Relaxed structures: Fm-3m LaSb(100) on P63/mmc Cr2AlC(0001)

5 cells of LaSb(100) on 15 of Cr2AlC(0001), with [031] along [7-5-20]; the film is strained by +0.4% and −3.4% in the plane and +0.5% along its normal. The learned potential PET-MAD placed the film on the substrate, for up to three pairs of terminations. DFT then relaxed up to 6 Å on each side of the interface, with the rest of the substrate held and the rest of the film rigid, and the same atoms of each slab alone.

The interface (30 Al, 30 C, 60 Cr, 20 La and 20 Sb atoms), relaxed in r2SCAN+rVV10:
160
Lattice="-2.8242 9.7834 0 -9.8848 -2.4459 0 0 0 38.4" pbc="T T F"
Al -9.89 -0.809 7.668
Al -7.065 -0.809 7.668
Al -4.241 -0.809 7.668
Al -8.477 1.637 7.668
Al -5.653 1.637 7.668
Al -2.829 1.637 7.668
Al -9.89 4.082 7.668
Al -7.065 4.082 7.668
Al -4.241 4.082 7.668
Al -1.417 4.082 7.668
Al -11.302 6.528 7.668
Al -8.478 6.528 7.668
Al -5.653 6.528 7.668
Al -2.829 6.528 7.668
Al -4.241 8.974 7.668
Cr -8.473 -1.628 9.843
Cr -9.885 0.818 9.843
Cr -7.061 0.818 9.843
Cr -4.237 0.818 9.843
Cr -1.412 0.818 9.843
Cr -11.297 3.264 9.843
Cr -8.473 3.264 9.843
Cr -5.649 3.264 9.843
Cr -2.824 3.264 9.843
Cr -9.885 5.71 9.843
Cr -7.061 5.71 9.843
Cr -4.237 5.71 9.843
Cr -8.473 8.156 9.843
Cr -5.649 8.156 9.843
Cr -2.824 8.156 9.843
C -8.473 0.004 10.901
C -5.649 0.004 10.901
C -2.824 0.004 10.901
C 0 0.004 10.901
C -9.885 2.45 10.901
C -7.061 2.45 10.901
C -4.236 2.45 10.901
C -1.412 2.45 10.901
C -11.297 4.895 10.901
C -8.473 4.895 10.901
C -5.649 4.895 10.901
C -2.824 4.895 10.901
C -9.885 7.341 10.901
C -7.061 7.341 10.901
C -4.236 7.341 10.901
Cr -9.884 -0.813 11.982
Cr -7.06 -0.813 11.982
Cr -4.235 -0.813 11.982
Cr -8.472 1.633 11.982
Cr -5.647 1.633 11.982
Cr -2.823 1.633 11.982
Cr -9.884 4.079 11.982
Cr -7.06 4.079 11.982
Cr -4.235 4.079 11.982
Cr -1.411 4.079 11.982
Cr -11.296 6.525 11.982
Cr -8.472 6.525 11.982
Cr -5.647 6.525 11.982
Cr -2.823 6.525 11.982
Cr -4.235 8.971 11.982
Al -9.875 0.806 14.043
Al -11.302 3.273 14.043
Al -8.459 -1.633 14.064
Al -7.038 0.814 14.06
Al -4.249 0.809 14.067
Al -1.416 0.808 14.056
Al -5.655 3.25 14.076
Al -8.461 3.282 14.056
Al -2.85 3.263 14.05
Al -9.888 5.726 14.06
Al -7.048 5.709 14.076
Al -4.255 5.708 14.071
Al -5.649 8.142 14.085
Al -8.466 8.159 14.064
Al -2.817 8.167 14.057
Cr -9.877 -0.849 16.119
Cr -8.442 1.649 16.097
Cr -2.845 1.632 16.12
Cr -9.894 4.106 16.109
Cr -1.425 4.067 16.068
Cr -2.837 6.537 16.124
Cr -7.033 -0.806 16.166
Cr -4.26 -0.815 16.178
Cr -5.65 1.618 16.217
Cr -7.025 4.09 16.187
Cr -4.277 4.074 16.177
Cr -11.301 6.53 16.182
Cr -8.477 6.543 16.153
Cr -5.654 6.5 16.211
Cr -4.209 8.945 16.159
C -8.492 0.014 17.137
C -9.897 2.443 17.11
C -2.812 4.891 17.145
C -2.801 0.001 17.164
C -1.394 2.428 17.152
C -11.294 4.891 17.226
C -8.481 4.909 17.189
C -5.653 0.011 17.334
C -4.261 2.436 17.273
C -7.033 2.455 17.267
C -12.701 7.319 17.282
C -7.054 7.342 17.271
C -4.243 7.324 17.26
C -9.905 7.357 17.256
C -5.647 4.9 17.357
Cr -9.895 0.846 18.168
Cr -1.426 0.82 18.233
Cr -11.283 3.221 18.184
Cr -8.517 3.248 18.16
Cr -2.788 3.245 18.157
Cr -8.494 -1.542 18.27
Cr -7.174 0.817 18.277
Cr -4.139 0.794 18.296
Cr -9.863 5.708 18.26
Cr -7.141 5.719 18.315
Cr -4.133 5.695 18.293
Cr -8.481 8.119 18.281
Cr -2.817 8.082 18.291
Cr -5.637 8.21 18.264
Cr -5.644 3.265 18.363
Sb -2.542 -0.07 20.514
Sb -8.858 0.224 20.478
Sb -2.43 6.322 20.487
Sb -8.708 6.635 20.522
La -2.453 3.14 20.802
La -8.82 3.443 20.793
La -5.715 0.137 21.008
Sb -5.636 3.294 21.013
La -5.55 6.468 20.99
La -11.954 6.936 21.01
Sb -2.353 3.041 24.037
Sb -8.922 3.514 24.033
La -2.524 -0.136 24.118
La -9.005 0.337 24.107
La -5.636 3.281 24.121
La -2.27 6.217 24.108
La -8.745 6.691 24.121
Sb -5.768 0.072 24.186
Sb -5.504 6.48 24.184
Sb -11.993 6.946 24.178
Sb -2.532 -0.146 27.366
La -5.776 0.096 27.393
Sb -9.028 0.343 27.366
La -2.387 3.031 27.393
Sb -5.639 3.278 27.366
La -8.882 3.521 27.393
Sb -2.25 6.213 27.366
La -5.493 6.455 27.393
Sb -8.745 6.702 27.366
La -11.989 6.945 27.393
La -2.529 -0.142 30.535
La -9.024 0.347 30.535
La -5.635 3.282 30.535
La -2.246 6.217 30.535
La -8.742 6.706 30.535
Sb -5.776 0.102 30.706
Sb -2.387 3.037 30.706
Sb -8.883 3.526 30.706
Sb -5.494 6.461 30.706
Sb -11.989 6.95 30.706

The strained slab of Fm-3m LaSb(100) alone (20 La and 20 Sb atoms), relaxed in r2SCAN+rVV10:
40
Lattice="-2.8242 9.7834 0 -9.8848 -2.4459 0 0 0 23.04" pbc="T T F"
Sb -2.521 -0.147 6.571
Sb -9.017 0.342 6.571
Sb -5.627 3.277 6.571
Sb -2.238 6.212 6.571
Sb -8.734 6.702 6.571
La -5.769 0.097 6.69
La -2.38 3.032 6.69
La -8.875 3.521 6.69
La -5.486 6.456 6.69
La -11.982 6.946 6.69
La -2.523 -0.152 9.857
Sb -5.771 0.092 9.893
La -9.018 0.337 9.857
Sb -2.382 3.027 9.893
La -5.629 3.272 9.857
Sb -8.877 3.517 9.893
La -2.24 6.207 9.857
Sb -5.488 6.452 9.893
La -8.736 6.696 9.857
Sb -11.984 6.941 9.893
Sb -2.527 -0.159 13.136
Sb -9.023 0.331 13.136
Sb -5.634 3.266 13.136
Sb -2.244 6.201 13.136
Sb -8.74 6.69 13.136
La -5.77 0.084 13.162
La -2.381 3.019 13.162
La -8.877 3.508 13.162
La -5.488 6.443 13.162
La -11.984 6.932 13.162
La -2.523 -0.155 16.305
La -9.019 0.334 16.305
La -5.63 3.269 16.305
La -2.241 6.205 16.305
La -8.737 6.694 16.305
Sb -5.771 0.09 16.476
Sb -2.382 3.025 16.476
Sb -8.877 3.514 16.476
Sb -5.488 6.449 16.476
Sb -11.984 6.938 16.476

The interface (30 Al, 30 C, 60 Cr, 20 La and 20 Sb atoms), relaxed in r2SCAN+rVV10:
160
Lattice="-2.8242 9.7834 0 -9.8848 -2.4459 0 0 0 38.4" pbc="T T F"
Cr -9.883 -0.815 7.647
Cr -7.058 -0.815 7.647
Cr -4.234 -0.815 7.647
Cr -8.47 1.631 7.647
Cr -5.646 1.631 7.647
Cr -2.822 1.631 7.647
Cr -9.883 4.077 7.647
Cr -7.058 4.077 7.647
Cr -4.234 4.077 7.647
Cr -1.41 4.077 7.647
Cr -11.295 6.523 7.647
Cr -8.47 6.523 7.647
Cr -5.646 6.523 7.647
Cr -2.822 6.523 7.647
Cr -4.234 8.968 7.647
C -9.883 -2.445 8.659
C -8.471 0.001 8.659
C -5.647 0.001 8.659
C -2.823 0.001 8.659
C -9.883 2.447 8.659
C -7.059 2.447 8.659
C -4.235 2.447 8.659
C -1.411 2.447 8.659
C -11.295 4.893 8.659
C -8.471 4.893 8.659
C -5.647 4.893 8.659
C -2.823 4.893 8.659
C -9.883 7.339 8.659
C -7.059 7.339 8.659
C -4.235 7.339 8.659
Cr -8.469 -1.629 9.753
Cr -9.881 0.817 9.753
Cr -7.057 0.817 9.753
Cr -4.232 0.817 9.753
Cr -1.408 0.817 9.753
Cr -11.293 3.262 9.753
Cr -8.469 3.262 9.753
Cr -5.645 3.262 9.753
Cr -2.82 3.262 9.753
Cr -9.881 5.708 9.753
Cr -7.057 5.708 9.753
Cr -4.232 5.708 9.753
Cr -8.469 8.154 9.753
Cr -5.645 8.154 9.753
Cr -2.82 8.154 9.753
Al -9.885 -0.815 11.852
Al -7.061 -0.815 11.852
Al -4.236 -0.815 11.852
Al -8.473 1.631 11.852
Al -5.649 1.631 11.852
Al -2.824 1.631 11.852
Al -9.885 4.076 11.852
Al -7.061 4.076 11.852
Al -4.236 4.076 11.852
Al -1.412 4.076 11.852
Al -11.297 6.522 11.852
Al -8.473 6.522 11.852
Al -5.649 6.522 11.852
Al -2.824 6.522 11.852
Al -4.236 8.968 11.852
Cr -8.471 -1.633 13.917
Cr -9.881 0.822 13.925
Cr -7.069 0.82 13.919
Cr -4.23 0.814 13.928
Cr -1.417 0.817 13.91
Cr -11.293 3.259 13.937
Cr -8.473 3.262 13.946
Cr -5.647 3.265 13.935
Cr -2.833 3.257 13.934
Cr -9.885 5.7 13.933
Cr -7.055 5.7 13.935
Cr -4.233 5.704 13.939
Cr -5.65 8.147 13.926
Cr -2.816 8.146 13.921
Cr -8.464 8.154 13.913
C -9.877 -2.442 14.973
C -8.475 0.009 14.987
C -5.645 -0.003 14.976
C -2.827 0.001 14.993
C -9.883 2.446 15.014
C -7.066 2.447 15.005
C -4.239 2.443 15.006
C -1.42 2.438 14.982
C -11.296 4.89 15.007
C -8.471 4.891 15.004
C -5.644 4.889 15.015
C -2.821 4.89 15.004
C -9.889 7.34 14.981
C -7.058 7.338 14.996
C -4.237 7.336 14.991
Cr -9.89 -0.811 16.03
Cr -7.061 -0.809 16.028
Cr -5.66 1.615 16.031
Cr -1.412 4.054 16.042
Cr -8.48 6.534 16.034
Cr -4.227 8.977 16.017
Cr -4.24 -0.817 16.075
Cr -8.475 1.633 16.096
Cr -2.827 1.626 16.084
Cr -9.886 4.083 16.089
Cr -7.057 4.08 16.081
Cr -4.229 4.079 16.085
Cr -11.3 6.526 16.071
Cr -5.65 6.524 16.078
Cr -2.827 6.53 16.07
Al -8.477 -1.552 18.022
Al -11.335 3.172 18.044
Al -4.266 0.832 18.113
Al -1.411 0.785 18.108
Al -5.601 3.199 18.082
Al -9.869 5.715 18.118
Al -7.095 5.706 18.09
Al -8.492 8.134 18.122
Al -5.613 8.171 18.053
Al -2.833 8.174 18.109
Al -9.855 0.809 18.157
Al -7.105 0.809 18.159
Al -2.856 3.245 18.18
Al -8.468 3.341 18.189
Al -4.2 5.726 18.173
Sb -11.453 5.762 20.709
Sb -5.222 -1.019 20.839
Sb -1.86 1.869 20.765
Sb -5.026 5.298 20.809
Sb -8.389 2.448 20.894
La -8.478 -0.741 21.05
La -5.163 2.116 21.085
La -1.753 4.998 21.099
La -8.25 5.608 21.102
La -4.774 8.491 21.086
La -5.265 -1.034 24.22
La -1.865 1.891 24.219
La -8.369 2.392 24.215
La -4.979 5.316 24.214
La -11.472 5.81 24.208
Sb -8.508 -0.795 24.265
Sb -5.11 2.141 24.278
Sb -1.738 5.071 24.285
Sb -8.229 5.576 24.288
Sb -4.836 8.5 24.266
Sb -5.263 -1.036 27.491
La -8.506 -0.793 27.517
Sb -1.874 1.899 27.491
La -5.117 2.142 27.517
Sb -8.369 2.388 27.491
La -1.728 5.077 27.517
Sb -4.98 5.323 27.491
La -8.224 5.566 27.517
Sb -11.476 5.812 27.491
La -4.835 8.501 27.517
La -5.259 -1.032 30.66
La -1.87 1.903 30.66
La -8.366 2.392 30.66
La -4.977 5.327 30.66
La -11.473 5.816 30.66
Sb -8.507 -0.788 30.831
Sb -5.117 2.147 30.831
Sb -1.728 5.082 30.831
Sb -8.224 5.572 30.831
Sb -4.835 8.507 30.831
